Relaxed point defects in InZnAlS4 (P21/m)

Each is one defect in a periodic cell, named by the atoms that it adds and removes. Nearby atoms may have rearranged, and its site needn't be the most stable one. Unless it was free, the lattice is the bulk crystal's, which may come from another functional.

One interstitial In atom (Al8In9S32Zn8, charge +3), relaxed in r2SCAN+rVV10:
57
Lattice="6.5296 -7.5182 0.0085 6.5296 7.5182 0.0085 -0.0476 0 12.1519" pbc="T T T"
S 3.848 -2.819 1.535
S 3.831 0.927 1.478
S 10.362 0.951 1.489
S 6.999 2.815 1.574
S 7.002 6.582 1.571
S 7.048 -4.621 1.697
S 10.26 -2.824 1.668
S 7.053 -1.024 1.7
Al 5.893 -6.624 2.322
Zn 2.737 -0.947 2.294
Al 5.89 0.985 2.319
Zn 9.267 2.827 2.301
Al 5.973 4.7 2.304
Al 5.834 -2.821 2.501
Zn 9.338 -0.817 2.471
Zn 2.796 2.689 2.461
S 5.947 -6.552 4.622
S 5.947 0.915 4.621
S 5.944 4.699 4.605
S 5.916 -2.822 4.742
S 2.652 -0.941 4.658
S 9.195 -0.906 4.724
S 2.662 2.784 4.714
S 9.184 2.823 4.663
In 4.752 -4.718 6.127
In 8.158 -2.82 6.064
In 4.753 -0.925 6.124
In 11.369 -0.922 6.07
In 1.621 0.905 6.087
In 8.155 0.98 6.091
In 4.836 2.803 6.06
In 8.165 4.698 6.084
S 10.322 -2.818 7.435
S 6.997 -4.708 7.472
S 7 -0.926 7.466
S 3.764 0.969 7.546
S 7.011 2.831 7.524
S 7.015 6.567 7.525
S 3.773 -2.82 7.571
S 10.291 0.909 7.555
Al 7.02 -4.754 9.704
Zn 10.375 -2.817 9.685
Al 7.021 -0.883 9.701
Al 7.054 2.82 9.834
Al 7.053 6.584 9.834
Zn 3.546 -2.818 9.895
Zn 3.777 0.828 9.879
Zn 10.309 1.054 9.888
S 6.041 -2.818 10.538
S 5.993 -6.559 10.597
S 9.122 -0.998 10.561
S 5.996 0.924 10.591
S 2.594 2.885 10.554
S 5.971 4.702 10.576
S 2.582 -0.918 10.703
S 9.112 2.802 10.712
In 8.19 -2.814 12.159

One interstitial In atom (Al8In9S32Zn8, charge +1), relaxed in r2SCAN+rVV10:
57
Lattice="6.5296 -7.5182 0.0085 6.5296 7.5182 0.0085 -0.0476 0 12.1519" pbc="T T T"
S 3.855 -2.814 1.491
S 3.852 0.919 1.481
S 6.992 -4.721 1.617
S 7.005 -0.944 1.608
S 6.997 2.841 1.618
S 10.338 -2.856 1.77
S 10.338 0.966 1.774
S 7.034 6.576 1.809
Al 5.918 -2.827 2.336
Zn 2.838 -0.947 2.333
Al 5.917 0.945 2.322
Zn 2.697 2.697 2.314
Zn 9.227 2.927 2.337
Zn 9.168 -0.942 2.448
Al 5.945 -6.539 2.476
Al 5.944 4.656 2.478
S 5.952 -2.819 4.636
S 5.945 0.941 4.621
S 5.974 -6.558 4.729
S 2.694 -0.936 4.674
S 9.192 -0.937 4.726
S 2.667 2.805 4.651
S 9.208 2.861 4.672
S 5.983 4.69 4.731
In 8.152 0.963 6.047
In 4.818 -4.663 6.105
In 8.148 -2.829 6.075
In 4.809 -0.941 6.093
In 11.354 -0.936 6.124
In 1.673 0.954 6.09
In 4.812 2.791 6.078
In 8.204 4.695 6.131
S 7.047 -4.663 7.513
S 10.313 -2.839 7.464
S 6.986 -0.935 7.479
S 3.788 0.945 7.529
S 10.304 0.964 7.467
S 7.04 2.774 7.501
S 7.054 6.587 7.487
S 3.794 -2.816 7.552
Al 7.109 -4.6 9.803
Zn 10.236 -2.869 9.756
Al 6.933 -0.929 9.766
Zn 10.231 1.004 9.759
Al 7.117 2.735 9.787
Al 7.11 6.592 9.756
Zn 3.676 -2.823 9.916
Zn 3.681 0.959 9.898
S 6.013 -6.513 10.389
S 9.079 -0.934 10.389
S 6.03 4.653 10.365
S 5.948 -2.802 10.567
S 5.949 0.946 10.563
S 2.598 -0.926 10.656
S 9.157 2.788 10.677
S 2.631 2.862 10.664
In 11.246 -0.949 12.128

One interstitial In atom (Al8In9S32Zn8, charge +2, atomic moments summing to 0.7 μB), relaxed in r2SCAN+rVV10:
57
Lattice="6.5296 -7.5182 0.0085 6.5296 7.5182 0.0085 -0.0476 0 12.1519" pbc="T T T"
In 8.266 -2.815 0.021
S 3.833 -2.821 1.529
S 3.83 0.942 1.496
S 10.359 0.937 1.507
S 7.005 2.813 1.6
S 7.001 6.578 1.592
S 7.009 -4.685 1.745
S 10.345 -2.821 1.731
S 7.003 -0.957 1.754
Zn 2.733 -0.938 2.276
Zn 9.269 2.816 2.296
Al 5.885 -6.632 2.354
Al 5.881 0.993 2.36
Zn 2.778 2.719 2.443
Al 6.003 4.697 2.361
Al 5.84 -2.822 2.458
Zn 9.309 -0.843 2.452
S 2.65 -0.943 4.642
S 5.933 -6.579 4.652
S 5.919 -2.822 4.713
S 9.194 -0.913 4.722
S 5.938 0.95 4.657
S 2.668 2.795 4.713
S 9.184 2.823 4.661
S 5.967 4.7 4.655
In 4.76 -4.711 6.109
In 8.152 -2.819 6.059
In 4.76 -0.932 6.091
In 11.362 -0.926 6.092
In 1.624 0.905 6.074
In 8.158 0.976 6.094
In 4.831 2.805 6.096
In 8.164 4.701 6.088
S 6.998 -4.714 7.459
S 3.76 -2.819 7.538
S 10.315 -2.818 7.45
S 6.995 -0.924 7.456
S 3.766 0.938 7.525
S 10.301 0.93 7.544
S 7.02 2.823 7.541
S 7.018 6.578 7.535
Al 7.021 -4.747 9.699
Zn 10.377 -2.817 9.714
Al 7.019 -0.886 9.698
Al 7.061 2.819 9.845
Al 7.06 6.584 9.839
Zn 3.585 -2.817 9.876
Zn 3.758 0.84 9.862
Zn 10.286 1.041 9.881
S 5.989 -2.817 10.451
S 9.14 -0.961 10.486
S 2.616 2.845 10.473
S 5.985 -6.56 10.573
S 5.984 0.927 10.573
S 5.983 4.703 10.585
S 2.59 -0.929 10.691
S 9.122 2.816 10.705

S in place of one Zn atom (Al8In8S33Zn7, charge +2), loosely relaxed in r2SCAN+rVV10:
56
Lattice="6.5296 -7.5182 0.0085 6.5296 7.5182 0.0085 -0.0476 0 12.1519" pbc="T T T"
S 3.841 -2.8 1.543
S 10.37 -2.836 1.545
S 3.845 0.941 1.521
S 10.371 0.938 1.518
S 7.039 -4.701 1.625
S 7.041 6.577 1.625
S 7.019 -0.936 1.674
S 7.019 2.811 1.669
Al 5.925 -6.579 2.283
Al 5.931 -2.824 2.312
Zn 2.766 -0.921 2.305
Zn 9.296 -0.94 2.28
Al 5.915 0.939 2.336
Zn 2.763 2.805 2.302
Zn 9.296 2.818 2.276
Al 5.931 4.7 2.307
S 5.889 -6.58 4.611
S 5.981 -2.882 4.638
S 5.982 4.76 4.633
S 2.711 -0.906 4.702
S 9.187 -0.942 4.669
S 5.916 0.937 4.715
S 2.711 2.783 4.698
S 9.189 2.818 4.667
In 4.892 -1.035 6.024
In 1.502 0.939 5.952
In 4.895 2.911 6.016
In 4.771 -4.714 6.086
In 8.176 -2.817 6.071
In 11.302 -0.93 6.094
In 8.179 0.94 6.102
In 8.177 4.691 6.071
S 7.004 -4.711 7.488
S 10.327 -2.864 7.516
S 3.796 -2.781 7.512
S 7.034 -0.945 7.53
S 7.032 2.821 7.53
S 7.004 6.584 7.489
S 10.309 0.937 7.557
S 3.613 0.939 7.682
Al 6.932 -4.724 9.749
S 3.542 0.931 9.749
Zn 3.868 -2.824 9.834
Zn 10.403 -2.823 9.837
Al 7.205 -0.93 9.843
Al 7.205 2.797 9.842
Al 6.932 6.593 9.75
Zn 10.227 0.934 9.939
S 2.577 -0.828 10.546
S 2.583 2.701 10.533
S 5.968 -6.583 10.59
S 6.076 -2.807 10.583
S 6.079 4.676 10.584
S 9.269 -1.044 10.67
S 6.335 0.934 10.687
S 9.268 2.911 10.669

S in place of one Zn atom (Al8In8S33Zn7, charge +1, atomic moments summing to 0.7 μB), relaxed in r2SCAN+rVV10:
56
Lattice="6.5296 -7.5182 0.0085 6.5296 7.5182 0.0085 -0.0476 0 12.1519" pbc="T T T"
S 3.863 -2.802 1.528
S 10.394 -2.829 1.527
S 3.86 0.944 1.528
S 10.392 0.943 1.548
S 7.024 -4.701 1.635
S 7.048 -0.951 1.63
S 7.047 2.833 1.628
S 7.025 6.584 1.639
Al 5.943 -2.814 2.331
Zn 2.766 -0.93 2.289
Zn 9.313 -0.944 2.285
Al 5.958 0.941 2.288
Zn 2.764 2.822 2.283
Zn 9.311 2.83 2.288
Al 5.943 4.697 2.329
Al 5.934 -6.575 2.351
S 2.691 -0.959 4.64
S 6.008 0.938 4.606
S 2.691 2.843 4.634
S 5.994 4.725 4.649
S 5.979 -6.577 4.669
S 5.988 -2.841 4.65
S 9.252 -0.937 4.661
S 9.252 2.818 4.663
In 4.866 -0.945 6.006
In 1.685 0.942 6.018
In 4.869 2.827 5.997
In 4.835 -4.699 6.114
In 8.201 -2.799 6.064
In 11.367 -0.935 6.119
In 8.21 0.941 6.066
In 8.208 4.678 6.073
S 3.841 0.946 7.4
S 7.062 -4.71 7.526
S 10.342 -2.871 7.51
S 3.816 -2.766 7.513
S 7.065 -0.945 7.495
S 10.33 0.94 7.547
S 7.064 2.822 7.495
S 7.066 6.584 7.528
Al 6.901 -4.713 9.789
Zn 10.338 -2.866 9.832
Zn 3.793 -2.805 9.833
Al 7.144 -0.923 9.799
Al 7.143 2.782 9.798
Al 6.896 6.572 9.79
Zn 10.186 0.932 9.915
S 3.26 0.915 9.969
S 5.912 -6.587 10.585
S 6.006 -2.785 10.561
S 9.211 -1.05 10.633
S 6.214 0.93 10.605
S 9.203 2.901 10.647
S 6.011 4.643 10.569
S 2.472 2.712 10.745
S 2.46 -0.868 10.76

S in place of one Al atom (Al7In8S33Zn8, charge +3), loosely relaxed in r2SCAN+rVV10:
56
Lattice="6.5296 -7.5182 0.0085 6.5296 7.5182 0.0085 -0.0476 0 12.1519" pbc="T T T"
S 3.905 -2.82 1.513
S 10.391 -2.832 1.528
S 3.854 0.97 1.531
S 10.435 0.952 1.514
S 7.031 -0.944 1.646
S 7.018 2.823 1.632
S 7.035 6.59 1.647
S 7.046 -4.698 1.658
Zn 2.785 -0.936 2.215
Zn 9.318 -0.928 2.216
Zn 9.294 2.82 2.214
Al 5.938 0.947 2.34
Zn 2.766 2.836 2.299
Al 5.939 4.702 2.34
Al 5.96 -6.567 2.357
Al 5.967 -2.827 2.36
S 2.753 -1.049 4.613
S 9.267 -0.852 4.616
S 9.143 2.812 4.617
S 6.004 -6.543 4.711
S 6.007 -2.865 4.713
S 5.962 0.912 4.676
S 2.66 2.822 4.686
S 5.966 4.712 4.674
In 8.257 -2.697 5.935
In 1.735 0.809 5.896
In 4.694 -4.703 5.981
In 4.848 -0.959 6.122
In 11.369 -0.942 6.109
In 8.169 0.944 6.089
In 4.851 2.812 6.061
In 8.172 4.673 6.091
S 3.825 -2.851 7.535
S 10.285 -2.834 7.501
S 7.052 -0.994 7.548
S 3.753 0.947 7.492
S 10.348 0.953 7.532
S 7.024 2.813 7.539
S 7.06 6.618 7.521
S 7.082 -4.718 7.75
S 7.125 -4.759 9.737
Zn 10.273 -2.636 9.789
Al 7.087 -0.918 9.84
Zn 3.75 0.758 9.781
Zn 10.094 1.02 9.837
Al 7.03 2.834 9.839
Al 7.141 6.533 9.792
Zn 3.696 -2.876 9.88
S 6.061 -6.413 10.595
S 5.936 0.933 10.568
S 2.408 2.797 10.602
S 5.938 4.744 10.563
S 6.005 -2.907 10.674
S 2.633 -0.977 10.709
S 9.147 -0.902 10.707
S 9.085 2.842 10.724

S in place of one Al atom (Al7In8S33Zn8, charge +1), relaxed in r2SCAN+rVV10:
56
Lattice="6.5296 -7.5182 0.0085 6.5296 7.5182 0.0085 -0.0476 0 12.1519" pbc="T T T"
S 3.869 -2.824 1.537
S 10.394 -2.818 1.52
S 3.865 0.956 1.516
S 10.405 0.959 1.534
S 7.04 -4.696 1.631
S 7.025 2.824 1.648
S 7.034 -0.93 1.658
S 7.03 6.581 1.651
Zn 2.78 -0.933 2.249
Al 5.948 -6.569 2.338
Al 5.948 -2.819 2.332
Zn 9.313 -0.927 2.26
Al 5.938 0.947 2.348
Zn 2.774 2.83 2.276
Zn 9.293 2.826 2.294
Al 5.936 4.702 2.346
S 2.727 -0.983 4.633
S 9.251 -0.905 4.644
S 2.715 2.823 4.633
S 5.978 -6.573 4.661
S 5.983 -2.835 4.665
S 5.977 0.927 4.667
S 9.213 2.811 4.672
S 5.982 4.707 4.663
In 8.215 -2.779 5.991
In 1.691 0.893 5.962
In 4.808 -4.703 6.088
In 4.847 -0.954 6.11
In 11.373 -0.944 6.11
In 8.197 0.936 6.1
In 4.855 2.815 6.066
In 8.205 4.69 6.095
S 7.119 -4.727 7.459
S 3.822 -2.829 7.542
S 10.306 -2.836 7.501
S 7.053 -0.952 7.532
S 3.779 0.944 7.486
S 10.353 0.934 7.544
S 7.043 2.819 7.518
S 7.055 6.583 7.519
S 7.077 -4.754 9.767
Zn 10.236 -2.671 9.803
Al 7.038 -0.869 9.845
Zn 3.725 0.778 9.789
Al 7.069 2.826 9.817
Al 7.063 6.495 9.815
Zn 3.755 -2.819 9.92
Zn 10.245 0.96 9.905
S 5.93 0.999 10.544
S 2.431 2.781 10.501
S 5.926 4.662 10.543
S 9.137 2.829 10.648
S 5.971 -6.725 10.667
S 5.928 -2.604 10.739
S 2.586 -0.97 10.673
S 9.122 -0.905 10.679

S in place of one Al atom (Al7In8S33Zn8, charge +2, atomic moments summing to 0.7 μB), loosely relaxed in r2SCAN+rVV10:
56
Lattice="6.5296 -7.5182 0.0085 6.5296 7.5182 0.0085 -0.0476 0 12.1519" pbc="T T T"
S 3.889 -2.825 1.546
S 10.388 -2.839 1.522
S 10.425 0.945 1.516
S 3.859 0.96 1.532
S 7.037 -4.702 1.639
S 7.02 2.819 1.638
S 7.024 6.583 1.645
S 7.035 -0.944 1.671
Zn 2.771 -0.935 2.226
Zn 9.326 -0.937 2.24
Zn 9.291 2.807 2.241
Zn 2.76 2.825 2.296
Al 5.934 4.697 2.34
Al 5.954 -6.572 2.354
Al 5.961 -2.834 2.361
Al 5.936 0.945 2.351
S 2.752 -1.036 4.613
S 9.253 -0.893 4.635
S 9.184 2.789 4.636
S 6.001 -6.566 4.689
S 6.013 -2.87 4.713
S 5.975 0.908 4.675
S 2.681 2.815 4.673
S 5.975 4.694 4.663
In 1.738 0.822 5.929
In 4.745 -4.717 6.038
In 8.246 -2.746 6.001
In 4.858 -0.978 6.123
In 11.373 -0.955 6.092
In 8.178 0.926 6.097
In 4.854 2.796 6.067
In 8.203 4.663 6.077
S 3.834 -2.855 7.548
S 10.309 -2.845 7.505
S 3.792 0.919 7.486
S 10.348 0.931 7.53
S 7.041 2.817 7.524
S 7.063 6.57 7.495
S 7.127 -4.838 7.605
S 7.051 -0.986 7.565
S 7.116 -4.853 9.677
Zn 10.212 -2.683 9.805
Zn 3.741 0.819 9.794
Al 7.054 2.877 9.828
Al 7.113 6.512 9.767
Zn 3.707 -2.774 9.914
Al 7.044 -0.809 9.88
Zn 10.134 1.008 9.851
S 6.068 -6.529 10.518
S 2.442 2.735 10.524
S 5.919 4.74 10.547
S 5.928 1.047 10.577
S 2.584 -0.921 10.696
S 9.14 -0.892 10.697
S 9.121 2.868 10.679
S 5.85 -2.52 10.808

S in place of one In atom (Al8In7S33Zn8, charge +1), loosely relaxed in r2SCAN+rVV10:
56
Lattice="6.5296 -7.5182 0.0085 6.5296 7.5182 0.0085 -0.0476 0 12.1519" pbc="T T T"
S 3.867 0.942 1.472
S 10.33 0.939 1.541
S 6.956 -4.698 1.604
S 3.809 -2.801 1.623
S 10.341 -2.844 1.625
S 7.004 -0.937 1.617
S 7.002 2.811 1.615
S 6.959 6.576 1.604
Zn 2.686 -0.889 2.13
Zn 2.682 2.767 2.138
Al 5.872 -6.579 2.344
Al 5.92 -2.801 2.342
Zn 9.254 -0.934 2.315
Al 5.929 0.937 2.333
Zn 9.25 2.812 2.317
Al 5.921 4.679 2.339
S 6.045 -6.581 4.622
S 6.018 4.701 4.648
S 6.017 -2.829 4.651
S 9.25 -1.018 4.686
S 2.685 -0.765 4.678
S 5.994 0.937 4.655
S 2.682 2.641 4.669
S 9.251 2.894 4.688
S 1.981 0.929 5.91
In 8.266 0.936 6.033
In 4.923 -4.739 6.096
In 4.934 -0.983 6.087
In 11.451 -0.907 6.099
In 4.925 2.855 6.077
In 8.183 -2.828 6.201
In 8.182 4.695 6.209
S 3.676 0.933 7.403
S 7.104 -4.72 7.522
S 3.845 -2.817 7.498
S 10.373 -2.829 7.504
S 7.063 -0.883 7.538
S 10.352 0.935 7.513
S 7.053 2.756 7.536
S 7.108 6.596 7.521
Al 7.044 -4.682 9.818
Al 7.047 6.565 9.818
Zn 3.699 -2.824 9.885
Zn 10.224 -2.815 9.892
Al 7.048 -0.952 9.854
Zn 10.232 0.938 9.898
Al 7.044 2.83 9.852
Zn 3.619 0.94 10.006
S 5.977 -6.578 10.523
S 5.916 0.938 10.466
S 5.955 -2.815 10.564
S 9.129 -0.937 10.64
S 9.127 2.817 10.633
S 5.953 4.699 10.558
S 2.587 -0.968 10.655
S 2.584 2.848 10.657

Zn in place of one S atom (Al8In8S31Zn9, charge +2), loosely relaxed in r2SCAN+rVV10:
56
Lattice="6.5296 -7.5182 0.0085 6.5296 7.5182 0.0085 -0.0476 0 12.1519" pbc="T T T"
S 3.844 -2.808 1.466
S 10.371 -2.828 1.478
S 10.407 0.943 1.491
S 7.024 -4.686 1.603
S 7.002 -0.924 1.575
S 3.822 0.94 1.626
S 7.003 2.805 1.573
S 7.022 6.569 1.592
Zn 9.292 -0.922 2.22
Zn 9.293 2.809 2.222
Al 5.938 -6.577 2.326
Al 5.917 -2.805 2.314
Zn 2.695 -1.042 2.323
Zn 2.699 2.921 2.328
Al 5.918 4.688 2.305
Al 6.003 0.941 2.368
S 6.016 -6.578 4.628
S 5.954 -2.787 4.619
S 9.204 -0.939 4.593
S 9.203 2.813 4.598
S 5.964 4.681 4.613
S 2.713 -0.9 4.671
S 5.926 0.939 4.671
S 2.71 2.777 4.675
In 4.828 -4.708 5.993
In 8.172 -2.807 6.001
In 11.354 -0.928 6.003
In 8.204 0.933 6.031
In 8.181 4.687 6.006
In 1.707 0.934 6.146
In 4.815 2.81 6.119
In 4.799 -0.908 6.152
S 7.041 -4.696 7.467
S 3.791 -2.848 7.471
S 10.319 -2.799 7.473
S 7.027 -0.94 7.479
S 10.335 0.941 7.467
S 7.024 2.81 7.472
S 7.036 6.567 7.472
Zn 3.71 0.921 8.493
Al 7.078 -4.751 9.757
Zn 3.781 -2.909 9.833
Zn 10.325 -2.756 9.835
Al 7.072 -0.992 9.777
Zn 10.23 0.928 9.831
Al 7.071 2.854 9.773
Al 7.078 6.614 9.762
S 2.798 2.635 10.15
S 2.795 -0.779 10.159
S 5.801 0.933 10.191
S 5.998 -6.586 10.528
S 6.034 -2.874 10.528
S 6.04 4.735 10.538
S 9.134 -0.955 10.618
S 9.127 2.804 10.62
Zn 3.747 0.937 11.508

Zn in place of one S atom (Al8In8S31Zn9, charge +4), loosely relaxed in r2SCAN+rVV10:
56
Lattice="6.5296 -7.5182 0.0085 6.5296 7.5182 0.0085 -0.0476 0 12.1519" pbc="T T T"
S 10.365 0.942 1.428
S 7.047 -4.702 1.525
S 3.834 -2.805 1.451
S 10.365 -2.825 1.456
S 7.05 6.583 1.526
S 7.017 -0.923 1.552
S 7.017 2.807 1.555
S 3.802 0.94 1.801
Al 5.915 -6.577 2.194
Al 5.93 -2.822 2.208
Zn 9.302 -0.923 2.218
Zn 9.302 2.808 2.218
Al 5.93 4.706 2.209
Al 6.039 0.941 2.335
Zn 2.674 2.97 2.348
Zn 2.674 -1.084 2.359
S 5.846 -6.576 4.526
S 6.044 -2.953 4.534
S 6.045 4.83 4.536
S 9.19 -0.967 4.613
S 9.191 2.848 4.614
S 2.728 -0.888 4.709
S 5.956 0.938 4.659
S 2.725 2.769 4.696
In 4.972 -1.135 5.806
In 1.409 0.942 5.817
In 4.966 3.008 5.803
In 8.238 0.941 6.029
In 4.779 -4.709 6.056
In 8.212 -2.813 6.082
In 11.306 -0.93 6.066
In 8.214 4.688 6.094
S 7.064 -4.738 7.446
S 6.986 -0.924 7.443
S 6.981 2.796 7.445
S 7.063 6.614 7.447
S 10.374 -2.893 7.473
S 3.847 -2.748 7.468
S 10.33 0.94 7.51
Zn 3.827 0.923 9.251
Al 7.038 -4.771 9.745
Al 7.077 -1.02 9.745
Al 7.075 2.882 9.746
Al 7.034 6.629 9.746
Zn 3.834 -2.94 9.832
Zn 10.366 -2.718 9.839
Zn 10.21 0.933 9.884
S 2.754 -0.836 10.294
S 5.87 0.93 10.321
S 2.759 2.693 10.285
S 5.979 -6.588 10.544
S 6.05 -2.883 10.535
S 6.049 4.744 10.541
S 9.125 -0.967 10.598
S 9.121 2.83 10.6
Zn 3.493 0.922 11.773

Zn in place of one S atom (Al8In8S31Zn9, charge -2), loosely relaxed in r2SCAN+rVV10:
56
Lattice="6.5296 -7.5182 0.0085 6.5296 7.5182 0.0085 -0.0476 0 12.1519" pbc="T T T"
S 6.877 -4.702 1.538
S 10.458 -2.748 1.456
S 7.077 -1.039 1.543
S 3.892 0.928 1.504
S 7.066 2.868 1.534
S 3.853 -2.762 1.609
S 10.367 0.945 1.633
S 7.06 6.629 1.644
Zn 2.696 2.872 1.88
Al 6.04 0.915 2.171
Zn 9.293 2.865 2.328
Al 5.984 4.732 2.297
Al 5.924 -6.577 2.42
Zn 9.292 -0.967 2.357
Zn 2.783 -0.882 2.441
Al 5.93 -2.818 2.45
S 8.97 -4.522 4.253
S 6.154 0.771 4.394
S 5.97 4.668 4.592
S 5.992 -6.614 4.709
S 5.912 -2.744 4.734
S 9.257 -0.958 4.714
S 9.184 2.811 4.686
S 2.698 -0.949 4.761
In 4.673 2.567 5.288
In 4.834 -4.688 6.048
In 1.819 1.089 6.023
In 8.174 -2.858 6.066
In 8.16 0.926 6.12
In 8.151 4.669 6.146
In 11.342 -1.052 6.237
In 4.764 -0.683 6.655
S 10.34 0.919 7.527
S 6.878 2.698 7.504
S 3.803 4.4 7.509
S 7.06 6.577 7.53
S 6.97 -4.65 7.554
S 3.708 -2.966 7.588
S 7.292 -1.012 7.637
Zn 3.944 1.737 7.62
Zn 3.665 0.94 9.816
Al 7.084 2.733 9.785
Al 7.081 6.528 9.814
Al 7.071 -4.706 9.854
Zn 3.705 -2.866 9.918
Zn 10.208 -2.865 9.864
Al 7.145 -0.967 9.907
Zn 10.256 0.908 9.871
S 5.996 -6.615 10.528
S 5.994 4.637 10.485
S 5.984 -2.83 10.564
S 2.616 -0.968 10.645
S 6.016 0.882 10.608
S 9.224 -0.968 10.716
S 9.144 2.761 10.668
S 2.56 2.839 10.795

Zn in place of one S atom (Al8In8S31Zn9, charge -4), loosely relaxed in r2SCAN+rVV10:
56
Lattice="6.5296 -7.5182 0.0085 6.5296 7.5182 0.0085 -0.0476 0 12.1519" pbc="T T T"
S 3.885 -2.845 1.518
S 10.418 -2.795 1.523
S 7.068 -1.039 1.512
S 3.88 0.937 1.495
S 7.063 2.912 1.513
S 6.952 -4.738 1.581
S 10.356 0.94 1.624
S 6.97 6.625 1.584
Al 6.039 0.936 2.144
Zn 2.753 2.848 2.234
Zn 2.763 -0.973 2.267
Zn 9.271 2.845 2.347
Al 5.951 -2.845 2.37
Zn 9.274 -0.966 2.351
Al 5.958 4.732 2.354
Al 5.902 -6.578 2.463
S 6.193 0.916 4.337
S 8.976 -4.627 4.498
S 2.482 -1.01 4.521
S 5.93 -2.779 4.642
S 5.939 4.677 4.625
S 5.996 -6.582 4.719
S 9.208 -0.933 4.685
S 9.198 2.808 4.683
In 4.67 2.669 5.766
In 4.68 -0.795 5.925
In 4.831 -4.697 6.069
In 8.192 -2.839 6.117
In 11.353 -0.938 6.105
In 8.121 0.936 6.141
In 8.18 4.712 6.114
In 2.044 0.945 6.619
S 3.772 -2.875 7.5
S 10.323 -2.795 7.494
S 10.33 0.948 7.514
S 6.924 -4.563 7.61
S 7.207 -0.947 7.621
S 7.172 2.803 7.617
S 6.931 6.445 7.609
Zn 4.506 1.039 7.704
Zn 10.273 -2.865 9.803
Zn 3.752 -2.784 9.806
Zn 3.678 0.947 9.828
Al 7.06 -4.633 9.862
Al 7.212 -0.905 9.882
Zn 10.29 0.938 9.853
Al 7.209 2.779 9.878
Al 7.058 6.513 9.859
S 6.016 -6.577 10.534
S 6.01 -2.746 10.589
S 6.01 4.625 10.587
S 2.591 -0.974 10.681
S 9.297 -0.963 10.692
S 9.292 2.839 10.696
S 2.582 2.859 10.709
S 6.24 0.936 10.773

Zn in place of one S atom (Al8In8S31Zn9, charge +3, atomic moments summing to 0.5 μB), relaxed in r2SCAN+rVV10:
56
Lattice="6.5296 -7.5182 0.0085 6.5296 7.5182 0.0085 -0.0476 0 12.1519" pbc="T T T"
S 3.837 -2.806 1.469
S 10.366 -2.829 1.477
S 10.388 0.942 1.471
S 7.034 -4.693 1.569
S 7.01 -0.92 1.567
S 7.009 2.801 1.571
S 7.036 6.578 1.563
S 3.82 0.94 1.675
Zn 9.296 -0.924 2.225
Zn 9.295 2.807 2.225
Al 5.93 -6.577 2.268
Al 5.926 -2.812 2.259
Zn 2.689 -1.046 2.331
Zn 2.691 2.928 2.33
Al 5.926 4.697 2.254
Al 6.013 0.939 2.358
S 5.944 -6.578 4.587
S 6.009 -2.885 4.576
S 9.202 -0.95 4.609
S 9.2 2.832 4.609
S 6.016 4.769 4.57
S 2.724 -0.891 4.694
S 5.937 0.942 4.677
S 2.719 2.767 4.691
In 4.909 2.949 5.936
In 4.804 -4.718 6.029
In 8.199 -2.81 6.048
In 4.907 -1.06 5.956
In 11.335 -0.923 6.038
In 1.541 0.935 5.998
In 8.226 0.941 6.04
In 8.2 4.688 6.055
S 7.048 -4.712 7.469
S 3.817 -2.808 7.473
S 10.347 -2.835 7.476
S 7.01 -0.931 7.465
S 10.335 0.936 7.499
S 7.003 2.805 7.461
S 7.047 6.583 7.474
Zn 3.719 0.916 8.779
Al 7.06 -4.756 9.769
Zn 3.784 -2.913 9.843
Zn 10.325 -2.751 9.847
Al 7.06 -1.005 9.771
Al 7.058 2.867 9.766
Al 7.059 6.621 9.773
Zn 10.219 0.93 9.868
S 2.776 -0.795 10.225
S 5.801 0.931 10.221
S 2.779 2.652 10.214
S 5.986 -6.584 10.542
S 6.025 -2.877 10.537
S 6.03 4.739 10.542
S 9.12 -0.961 10.608
S 9.113 2.815 10.611
Zn 3.73 0.937 11.58

Zn in place of one S atom (Al8In8S31Zn9, charge +1, atomic moments summing to 0.7 μB), relaxed in r2SCAN+rVV10:
56
Lattice="6.5296 -7.5182 0.0085 6.5296 7.5182 0.0085 -0.0476 0 12.1519" pbc="T T T"
S 3.857 -2.771 1.486
S 10.383 -2.806 1.458
S 10.434 0.965 1.505
S 7.028 2.828 1.537
S 7.02 -4.653 1.616
S 7.017 -0.911 1.561
S 3.839 0.948 1.612
S 7.06 6.614 1.57
Zn 9.302 -0.899 2.214
Zn 9.312 2.839 2.22
Al 5.948 4.725 2.229
Zn 2.711 2.936 2.311
Al 5.962 -6.555 2.365
Al 5.924 -2.774 2.366
Zn 2.71 -1.026 2.421
Al 6.027 0.966 2.35
S 6.031 4.793 4.529
S 9.214 -0.935 4.58
S 5.948 0.941 4.631
S 2.696 2.772 4.635
S 9.188 2.825 4.587
S 6.053 -6.561 4.655
S 5.919 -2.708 4.652
S 2.732 -0.884 4.734
In 4.906 2.938 5.824
In 4.828 -4.684 5.948
In 8.152 -2.829 5.958
In 11.337 -0.9 6.024
In 8.19 0.937 6.027
In 8.222 4.719 6.031
In 1.78 0.952 6.335
In 4.738 -0.754 6.471
S 10.332 -2.881 7.396
S 6.979 2.8 7.428
S 6.947 -4.622 7.481
S 3.763 -2.931 7.513
S 7.164 -0.975 7.507
S 10.323 0.948 7.457
S 6.95 6.492 7.503
Zn 3.554 0.801 8.486
Al 7.046 -4.754 9.742
Al 7.045 2.807 9.733
Zn 3.775 -2.96 9.849
Zn 10.307 -2.809 9.75
Al 7.102 -1.022 9.783
Zn 10.232 0.887 9.811
Al 7.033 6.561 9.77
S 2.772 2.586 10.124
S 2.745 -0.844 10.215
S 5.821 0.884 10.209
S 5.99 -6.605 10.524
S 5.997 4.673 10.531
S 6.03 -2.883 10.566
S 9.169 -1.008 10.622
S 9.099 2.749 10.608
Zn 3.744 0.898 11.488
